Relaxed surfaces of Si28P4Zn5 (P2/m)

Miller indices refer to the conventional cell with roughly a = 6.7 Å, b = 3.9 Å, c = 29.7 Å, beta = 90.0°. A slab's termination, or an adsorbate's site, needn't be the most stable one. Unless it was free, the lattice is the bulk crystal's, which may come from another functional.

A (011) slab (12 P, 84 Si and 15 Zn atoms), relaxed in r2SCAN+rVV10 with the first 43 atoms held:
111
Lattice="6.7285 0 0 -0.1374 29.993 0 0 0 25.204" pbc="T T F"
Si 6.591 26.008 10.416
P 5.61 11.666 10.501
Zn 3.371 11.91 10.533
Si 4.349 26.775 10.516
Si 4.349 29.11 10.821
Si 2.105 29.871 10.92
Si 2.242 2.213 11.225
Zn 3.22 17.078 11.208
P 0.981 17.321 11.239
Si 0.001 2.979 11.325
Si 0.983 19.568 11.533
Si 0 5.315 11.63
Si 5.466 20.324 11.631
Si 4.483 6.072 11.729
Si 5.466 22.659 11.936
Si 4.481 8.406 12.033
Si 3.227 23.428 12.037
Si 2.241 9.198 12.137
Si 3.227 25.762 12.342
P 2.244 11.458 12.432
Si 0.983 26.521 12.441
Zn -0.003 11.745 12.469
Si 0.983 28.856 12.746
Zn 6.66 14.242 12.796
Si 5.47 29.621 12.845
Zn 6.594 16.739 13.122
Si 5.608 1.963 13.15
Si 3.364 2.723 13.25
P 4.347 17.026 13.159
Si 4.35 19.286 13.454
Si 3.364 5.056 13.554
Si 2.11 20.079 13.558
Si 1.125 5.826 13.655
Si 2.108 22.412 13.862
Si 1.125 8.161 13.96
Si 6.591 23.169 13.961
Si 5.608 8.917 14.058
Si 6.591 25.506 14.266
P 5.61 11.163 14.352
Zn 3.371 11.407 14.383
Si 4.349 26.272 14.366
Si 4.349 28.607 14.671
Si 2.105 29.368 14.77
P 0.724 18.071 6.987
Si 2.445 2.651 7.222
Si 4.134 28.755 7.216
Si 5.198 20.867 7.638
Si 2.639 0.331 7.713
Si 0.177 5.759 7.709
Zn 2.757 17.757 7.811
Si 4.704 8.899 8.034
Si 3.21 24.156 7.995
Si 0.411 3.453 8.074
Si 0.575 19.987 8.077
P 2.584 11.874 8.271
Si 3.369 26.607 8.387
Si 4.893 6.62 8.486
Si 5.083 22.987 8.624
Si 2.629 9.724 8.704
Si 5.426 0.019 8.921
Si 1.264 27.172 9.045
Si 0.813 29.395 8.951
Zn -0.021 17.313 9.092
Zn 0.617 12.389 9.24
Si 5.519 2.355 9.303
P 4.396 17.506 9.292
Si 3.321 3.196 9.368
Si 4.377 19.785 9.588
Si 3.316 5.507 9.734
Si 2.142 20.629 9.7
Si 1.117 6.333 9.8
Si 2.231 23.004 9.921
Si 1.11 8.663 10.119
Si -0.037 23.687 10.13
Si 5.59 9.412 10.175
Zn 0.461 14.832 10.169
Si 2.132 1.692 15.047
P 0.994 16.801 15.109
Zn 3.291 16.626 15.193
Si 6.598 2.366 15.261
Zn 6.074 13.66 15.423
Si 0.999 19.059 15.41
Si 6.661 4.73 15.456
Si 5.492 19.839 15.468
Si 4.463 5.574 15.591
Si 5.498 22.166 15.813
Si 4.468 7.916 15.874
Si 3.307 23.029 15.889
Si 2.216 8.703 16.003
Si 0.689 28.208 16.13
Si 1.148 25.986 16.236
P 2.193 10.983 16.301
Si 3.403 25.368 16.264
Zn 5.975 16.113 16.378
Zn 6.608 11.171 16.502
Si 3.708 2.432 16.56
Si 5.321 28.777 16.806
Si 1.532 5.519 16.915
Si 3.981 18.822 16.917
Si 1.674 21.951 17.127
Si 5.586 1.25 17.175
P 4.054 16.685 17.428
Si 3.55 4.557 17.526
Si 6.014 8.539 17.512
Si 1.889 19.655 17.528
Si 6.179 25.064 17.467
Zn 3.836 10.757 17.782
Si 1.367 7.609 17.931
Si 6.364 22.744 17.958
Si 4.552 26.633 17.968
P 5.864 10.444 18.622

A (10-1) slab (8 P, 56 Si and 10 Zn atoms), relaxed in r2SCAN+rVV10 with the first 28 atoms held:
74
Lattice="3.8833 0 0 0 30.4621 0 0 0 26.9287" pbc="T T F"
Si 1.942 5.266 11.201
P 0 10.807 11.283
Zn 1.942 16.303 11.501
Si 0 1.972 11.623
Si 1.942 7.565 11.71
Si 1.942 29.14 12.041
Si 0 4.273 12.133
Si 0 25.847 12.46
Si 1.942 0.977 12.551
Si 1.942 22.558 12.88
Si 0 28.146 12.97
Si 0 19.265 13.294
Si 1.942 24.855 13.39
Zn 0 10.603 13.539
P 1.942 16.058 13.74
Si 0 21.563 13.806
Si 1.942 7.824 14.068
Zn 0 13.047 14.148
Si 1.942 18.271 14.229
Si 0 4.532 14.491
P 1.942 10.036 14.556
Zn 0 15.492 14.757
Si 1.942 1.239 14.907
Si 0 6.829 15.002
Si 0 28.41 15.327
Si 1.942 3.537 15.416
Si 1.942 25.117 15.746
Si 0 0.247 15.836
P 1.942 18.259 6.847
Si 0 21.641 7.638
Si 0 5.889 7.702
P 1.942 11.482 7.719
Si 1.942 20.304 7.73
Zn 0 17.76 7.94
Si 1.942 9.306 7.974
Zn 0 12.527 8.338
Si 0 8.124 8.44
Si 0 29.752 8.503
Si 1.942 5.101 8.816
Si 1.942 2.79 8.939
Zn 0 14.79 9.076
Si 0 1.531 9.263
Si 0 23.077 9.566
Si 1.942 26.666 9.696
Si 1.942 28.989 9.656
Si 0 25.442 10.044
Zn 1.942 11.159 10.109
Si 1.942 20.056 10.063
P 0 16.789 10.31
Si 1.942 22.304 10.623
Si 0 8.579 10.816
Si 0 19.035 10.929
Si 0 21.864 16.079
Si 1.942 27.497 16.307
Si 1.942 18.7 16.557
Si 0 24.113 16.608
Zn 1.942 9.168 16.849
Si 1.942 21.01 17.075
P 0 15.68 17.181
Si 0 6.525 17.294
Si 1.942 5.081 17.46
Si 0 17.963 17.672
Zn 1.942 15.073 17.945
P 0 8.591 18.14
Si 0 30.321 18.146
Si 1.942 28.962 18.335
Si 1.942 2.969 18.372
Si 0 23.759 18.934
Si 0 1.995 19.182
Si 1.942 22.425 19.202
Si 1.942 26.828 19.173
Si 1.942 20.164 19.531
Si 0 18.871 19.866
Si 0 25.872 20.005

A (10-1) slab (8 P, 56 Si and 10 Zn atoms), relaxed in r2SCAN+rVV10 with the first 28 atoms held:
74
Lattice="3.8833 0 0 0 30.4621 0 0 0 26.9287" pbc="T T F"
Si 1.942 5.266 11.201
P 0 10.807 11.283
Zn 1.942 16.303 11.501
Si 0 1.972 11.623
Si 1.942 7.565 11.71
Si 1.942 29.14 12.041
Si 0 4.273 12.133
Si 0 25.847 12.46
Si 1.942 0.977 12.551
Si 1.942 22.558 12.88
Si 0 28.146 12.97
Si 0 19.265 13.294
Si 1.942 24.855 13.39
Zn 0 10.603 13.539
P 1.942 16.058 13.74
Si 0 21.563 13.806
Si 1.942 7.824 14.068
Zn 0 13.047 14.148
Si 1.942 18.271 14.229
Si 0 4.532 14.491
P 1.942 10.036 14.556
Zn 0 15.492 14.757
Si 1.942 1.239 14.907
Si 0 6.829 15.002
Si 0 28.41 15.327
Si 1.942 3.537 15.416
Si 1.942 25.117 15.746
Si 0 0.247 15.836
P 1.942 18.25 6.853
Si 0 21.639 7.632
Si 0 5.882 7.722
P 1.942 11.471 7.709
Si 1.942 20.296 7.725
Si 1.942 9.293 7.961
Zn 0 17.744 7.952
Si 0 8.119 8.441
Zn 0 12.469 8.412
Si 0 29.74 8.534
Si 1.942 5.082 8.821
Si 1.942 2.77 8.931
Zn 0 14.72 9.179
Si 0 1.523 9.26
Si 0 23.074 9.564
Si 1.942 26.636 9.667
Si 1.942 28.96 9.667
Si 0 25.432 10.041
Zn 1.942 11.146 10.104
Si 1.942 20.052 10.064
P 0 16.788 10.302
Si 1.942 22.297 10.623
Si 0 8.578 10.816
Si 0 19.031 10.932
Si 0 21.863 16.081
Si 1.942 27.495 16.302
Si 1.942 18.697 16.558
Si 0 24.112 16.612
Zn 1.942 9.155 16.86
Si 1.942 21.006 17.076
P 0 15.674 17.18
Si 0 6.517 17.296
Si 1.942 5.083 17.456
Si 0 17.955 17.671
Zn 1.942 15.064 17.942
P 0 8.592 18.12
Si 0 30.301 18.145
Si 1.942 28.941 18.333
Si 1.942 2.972 18.374
Si 0 23.749 18.939
Si 0 1.984 19.159
Si 1.942 22.415 19.204
Si 1.942 26.813 19.197
Si 1.942 20.154 19.533
Si 0 18.862 19.867
Si 0 25.857 20.019

A (011) slab (12 P, 84 Si and 15 Zn atoms), relaxed in r2SCAN+rVV10 with the first 45 atoms held:
111
Lattice="6.7285 0 0 -0.1374 29.993 0 0 0 26.7535" pbc="T T F"
Si 0.983 20.071 11.146
Si 0 5.818 11.243
Si 5.466 20.826 11.244
Si 4.483 6.575 11.342
Si 5.466 23.162 11.549
Si 4.481 8.909 11.646
Si 3.227 23.931 11.65
Si 2.241 9.701 11.75
P 2.244 11.961 12.045
Si 3.227 26.265 11.954
Zn -0.003 12.248 12.082
Si 0.983 27.024 12.054
Zn 6.66 14.745 12.408
Si 0.983 29.359 12.359
Si 5.608 0.131 12.458
Zn 6.594 17.242 12.734
Si 5.608 2.466 12.763
P 4.347 17.529 12.772
Si 3.364 3.225 12.862
Si 4.35 19.789 13.067
Si 3.364 5.559 13.167
Si 2.11 20.582 13.171
Si 1.125 6.328 13.268
Si 2.108 22.915 13.475
Si 1.125 8.664 13.572
Si 6.591 23.672 13.574
Si 5.608 9.42 13.671
Si 6.591 26.008 13.879
P 5.61 11.666 13.965
Zn 3.371 11.91 13.996
Si 4.349 26.775 13.979
Si 4.349 29.11 14.284
Si 2.105 29.871 14.383
Si 2.242 2.213 14.688
Zn 3.22 17.078 14.671
P 0.981 17.321 14.703
Si 0.001 2.979 14.788
Si 0.983 19.568 14.996
Si 0 5.315 15.093
Si 5.466 20.324 15.095
Si 4.483 6.072 15.192
Si 5.466 22.659 15.4
Si 4.481 8.406 15.497
Si 3.227 23.428 15.5
Si 2.241 9.198 15.6
P 0.65 18.451 6.636
Si 5.228 21.333 7.245
Zn 2.685 18.178 7.456
Si 0.558 20.373 7.701
Si 3.088 24.397 7.663
Si 0.828 27.416 7.975
Si 5.086 23.414 8.275
Si 2.852 26.481 8.646
Si 5.779 3.151 8.724
Zn 6.639 17.531 8.727
P 4.366 18.003 8.893
Si 0.778 29.512 8.965
Si 5.826 0.873 9.152
Si 3.563 6.16 9.181
Si 4.372 20.269 9.198
Si 2.121 21.059 9.315
Si 3.752 3.89 9.599
Si 1.402 9.238 9.565
Zn 6.539 14.949 9.632
Si 2.138 23.402 9.599
P 5.953 12.175 9.784
Si -0.08 24.203 9.766
Si 1.562 6.963 10.005
Si -0.084 26.542 10.005
Si 4.405 27.279 10.158
Si 6.065 9.995 10.284
Si 4.315 29.586 10.477
Si 2.279 0.408 10.586
Zn 3.9 12.224 10.598
Zn 3.198 17.584 10.809
P 0.938 17.836 10.792
Si 2.199 2.724 10.857
Si 6.691 3.479 10.911
Zn 6.293 14.264 15.028
Si 3.188 25.744 15.758
Si 1.015 26.556 15.862
P 2.285 11.46 15.983
Zn 0.012 11.791 15.982
Zn 6.007 16.673 16.024
Si 0.933 28.861 16.183
Si 5.423 29.586 16.33
Si 3.963 19.236 16.508
Si 5.556 1.929 16.565
Si 3.331 2.693 16.729
Si 1.675 22.278 16.762
P 4.007 17.085 16.943
Si 3.319 5.023 16.974
Si 1.097 5.807 17.135
Si 1.878 20.01 17.169
Si 6.35 25.3 17.184
Si 1.107 8.144 17.405
Si 4.536 26.65 17.385
Si 5.583 8.931 17.538
Si 6.367 23.018 17.59
Si 2.465 29.686 17.707
P 5.579 11.205 17.868
Si 0.366 2.735 18.074
Zn 3.283 11.284 18.067
Si 4.495 28.75 18.367
Si 4.904 5.775 18.461
Si 2.376 1.769 18.704
Si 0.176 4.812 19.085
Si 2.639 8.715 19.082
Zn 0.487 10.93 19.346
Si 4.742 7.846 19.488
P 2.509 10.612 20.197

A (010) slab (12 P, 84 Si and 15 Zn atoms), relaxed in r2SCAN+rVV10 with the first 37 atoms held:
111
Lattice="6.7285 0 0 -0.1374 29.7405 0 0 0 23.6481" pbc="T T F"
Si 5.608 0.386 10.853
Si 5.608 2.741 10.853
Si 3.364 3.506 10.853
Si 3.364 5.86 10.853
Si 1.125 6.636 10.853
Si 1.125 8.991 10.853
Si 5.608 9.753 10.853
P 5.61 12.019 10.853
Zn 3.371 12.264 10.853
Zn 3.22 17.476 10.853
P 0.981 17.722 10.853
Si 0.983 19.987 10.853
Si 5.466 20.75 10.853
Si 5.466 23.105 10.853
Si 3.227 23.881 10.853
Si 3.227 26.234 10.853
Si 0.983 27 10.853
Si 0.983 29.355 10.853
Si 2.242 0.384 12.795
Si 2.242 2.739 12.795
Si 0.001 3.511 12.795
Si 0 5.868 12.795
Si 4.483 6.631 12.795
Si 4.481 8.984 12.795
Si 2.241 9.783 12.795
P 2.244 12.063 12.795
Zn -0.003 12.352 12.795
Zn -0.069 14.87 12.795
Zn 6.594 17.389 12.795
P 4.347 17.678 12.795
Si 4.35 19.957 12.795
Si 2.11 20.756 12.795
Si 2.108 23.11 12.795
Si 6.591 23.873 12.795
Si 6.591 26.229 12.795
Si 4.349 27.002 12.795
Si 4.349 29.357 12.795
P 5.844 11.865 6.516
P 0.747 17.876 6.516
Si 5.772 2.882 6.763
Si 3.519 5.925 6.823
Si 1.366 9.001 6.823
Si 5.225 20.739 6.823
Si 3.072 23.815 6.823
Si 0.819 26.858 6.763
Si 6.01 9.849 7.38
Zn 3.821 12.046 7.404
Zn 2.771 17.695 7.404
Si 0.581 19.891 7.38
Si 5.813 0.678 7.487
Si 3.745 3.731 7.527
Si 2.846 26.01 7.527
Si 0.778 29.062 7.487
Si 1.514 6.807 7.564
Si 5.077 22.934 7.564
Zn 6.589 12.333 8.747
Zn -0.069 14.87 8.699
Zn 0.003 17.408 8.747
Si 2.197 2.744 8.934
Si 6.684 3.486 8.887
Si 6.68 5.835 8.947
Si 4.457 6.632 8.889
Si 4.472 8.991 8.926
Si 2.223 9.782 8.899
P 2.182 12.075 8.903
P 4.409 17.665 8.903
Si 4.368 19.958 8.899
Si 2.119 20.75 8.926
Si 2.134 23.108 8.889
Si -0.089 23.905 8.947
Si -0.093 26.254 8.887
Si 4.394 26.996 8.934
Si 2.284 0.417 8.962
Si 4.307 29.324 8.962
Si 5.649 0.418 14.686
Si 5.563 2.746 14.714
Si 3.317 5.824 14.699
Si 1.099 8.984 14.723
P 5.557 12.003 14.743
P 1.035 17.737 14.743
Si 5.492 20.756 14.723
Si 3.274 23.916 14.699
Si 1.028 26.995 14.714
Si 0.942 29.322 14.686
Si 3.32 3.478 14.761
Si 1.102 6.63 14.753
Si 5.567 9.72 14.774
Si 1.024 20.02 14.774
Si 5.489 23.11 14.753
Si 3.271 26.262 14.761
Zn 3.256 12.199 14.877
Zn 3.335 17.542 14.877
Zn -0.069 14.87 15.583
Si 0.38 3.738 16.12
Si 4.859 6.803 16.098
Si 1.733 22.938 16.098
Si 6.212 26.002 16.12
Si 2.448 0.678 16.161
Zn 0.493 12.309 16.21
Zn 6.098 17.431 16.21
Si 4.143 29.062 16.161
Si 2.597 9.829 16.3
Si 3.994 19.911 16.3
Si 0.153 5.935 16.818
Si 6.438 23.805 16.818
Si 2.405 2.882 16.887
Si 4.684 8.984 16.859
Si 1.907 20.756 16.859
Si 4.186 26.858 16.887
P 2.496 11.883 17.099
P 4.095 17.857 17.099

A (10-1) slab (8 P, 56 Si and 10 Zn atoms), relaxed in r2SCAN+rVV10 with the first 24 atoms held:
74
Lattice="3.8833 0 0 0 30.4621 0 0 0 26.9352" pbc="T T F"
Si 0 29.866 11.361
Si 1.942 4.993 11.451
Si 1.942 26.573 11.78
Si 0 1.703 11.871
Si 0 23.278 12.198
Si 1.942 28.872 12.29
Si 1.942 19.985 12.621
Si 0 25.578 12.708
Zn 1.942 11.247 12.83
P 0 16.744 13.049
Si 1.942 22.284 13.13
Si 0 8.581 13.396
Si 0 18.97 13.539
Si 1.942 5.266 13.805
P 0 10.807 13.886
Zn 1.942 16.303 14.105
Si 0 1.972 14.227
Si 1.942 7.565 14.314
Si 1.942 29.14 14.645
Si 0 4.273 14.737
Si 0 25.847 15.064
Si 1.942 0.977 15.155
Si 1.942 22.558 15.484
Si 0 28.146 15.574
Si 0 20.338 6.878
P 0 10.394 7.191
Si 0 3.533 7.355
Zn 1.942 18.842 7.591
Si 1.942 6.949 7.746
Si 1.942 9.253 7.831
Si 0 5.745 8.174
Si 0 27.426 8.223
Si 1.942 2.742 8.448
Si 1.942 0.466 8.676
Si 0 29.664 9.018
Zn 0 11.572 9.224
Si 0 20.767 9.221
Si 1.942 26.624 9.327
Si 1.942 24.327 9.459
P 1.942 17.621 9.631
Si 0 23.079 9.838
Si 1.942 9.33 10.211
Zn 0 14.251 10.286
Si 1.942 19.792 10.292
P 1.942 11.611 10.519
Si 0 6.02 10.559
Zn 0 16.88 10.689
Si 1.942 2.654 10.9
Si 0 8.306 11.077
Si 0 19.244 15.858
Si 1.942 24.896 16.035
Zn 0 10.671 16.246
P 1.942 15.939 16.416
Si 0 21.53 16.377
Si 1.942 7.758 16.643
Zn 0 13.299 16.649
Si 1.942 18.22 16.724
Si 0 4.472 17.097
P 1.942 9.929 17.304
Si 1.942 3.224 17.476
Si 1.942 0.926 17.609
Si 0 6.784 17.714
Zn 0 15.978 17.711
Si 0 28.349 17.917
Si 1.942 27.085 18.26
Si 1.942 24.808 18.487
Si 0 0.124 18.712
Si 0 21.806 18.761
Si 1.942 18.297 19.104
Si 1.942 20.601 19.189
Zn 1.942 8.709 19.344
Si 0 24.017 19.581
P 0 17.157 19.744
Si 0 7.212 20.057

A (10-1) slab (8 P, 56 Si and 10 Zn atoms), relaxed in r2SCAN+rVV10 with the first 24 atoms held:
74
Lattice="3.8833 0 0 0 30.4621 0 0 0 26.9352" pbc="T T F"
Si 0 29.866 11.361
Si 1.942 4.993 11.451
Si 1.942 26.573 11.78
Si 0 1.703 11.871
Si 0 23.278 12.198
Si 1.942 28.872 12.29
Si 1.942 19.985 12.621
Si 0 25.578 12.708
Zn 1.942 11.247 12.83
P 0 16.744 13.049
Si 1.942 22.284 13.13
Si 0 8.581 13.396
Si 0 18.97 13.539
Si 1.942 5.266 13.805
P 0 10.807 13.886
Zn 1.942 16.303 14.105
Si 0 1.972 14.227
Si 1.942 7.565 14.314
Si 1.942 29.14 14.645
Si 0 4.273 14.737
Si 0 25.847 15.064
Si 1.942 0.977 15.155
Si 1.942 22.558 15.484
Si 0 28.146 15.574
Si 0 20.033 6.98
P 0 10.348 7.182
Si 0 3.479 7.411
Zn 1.942 18.688 7.594
Si 1.942 6.904 7.738
Si 1.942 9.212 7.843
Si 0 5.708 8.175
Si 0 27.343 8.264
Si 1.942 2.668 8.491
Si 1.942 0.378 8.665
Si 0 29.587 9.008
Zn 0 11.536 9.205
Si 0 20.696 9.255
Si 1.942 24.227 9.415
Si 1.942 26.535 9.361
P 1.942 17.559 9.665
Si 0 23.008 9.827
Si 1.942 9.335 10.21
Si 1.942 19.745 10.305
Zn 0 14.166 10.376
P 1.942 11.627 10.511
Si 0 6.022 10.557
Zn 0 16.778 10.677
Si 1.942 2.667 10.917
Si 0 8.311 11.076
Si 0 19.24 15.859
Si 1.942 24.884 16.018
Zn 0 10.772 16.258
P 1.942 15.924 16.424
Si 0 21.528 16.378
Si 1.942 7.806 16.63
Zn 0 13.384 16.56
Si 1.942 18.216 16.725
Si 0 4.543 17.108
P 1.942 9.991 17.271
Si 1.942 3.323 17.52
Si 1.942 1.015 17.575
Si 0 6.854 17.68
Zn 0 16.014 17.73
Si 0 28.426 17.927
Si 1.942 27.172 18.27
Si 1.942 24.883 18.444
Si 0 0.207 18.671
Si 0 21.842 18.76
Si 1.942 18.338 19.092
Si 1.942 20.647 19.197
Zn 1.942 8.863 19.341
Si 0 24.072 19.524
P 0 17.202 19.753
Si 0 7.517 19.955
